Relaxed crystal structures

GaAl2RhO6 (R-3), relaxed in r2SCAN:
{"group": "R-3", "cell": {"a": 4.918, "c": 26.707}, "sites": [["Rh", "6c", 0, 0, 0.076], ["Ga", "6c", 0, 0, 0.1792], ["Al", "6c", 0, 0, 0.3237], ["Al", "6c", 0, 0, 0.4223], ["O", "18f", 0.6762, -0.0158, 0.1251], ["O", "18f", 0.2847, -0.0218, 0.3738]]}
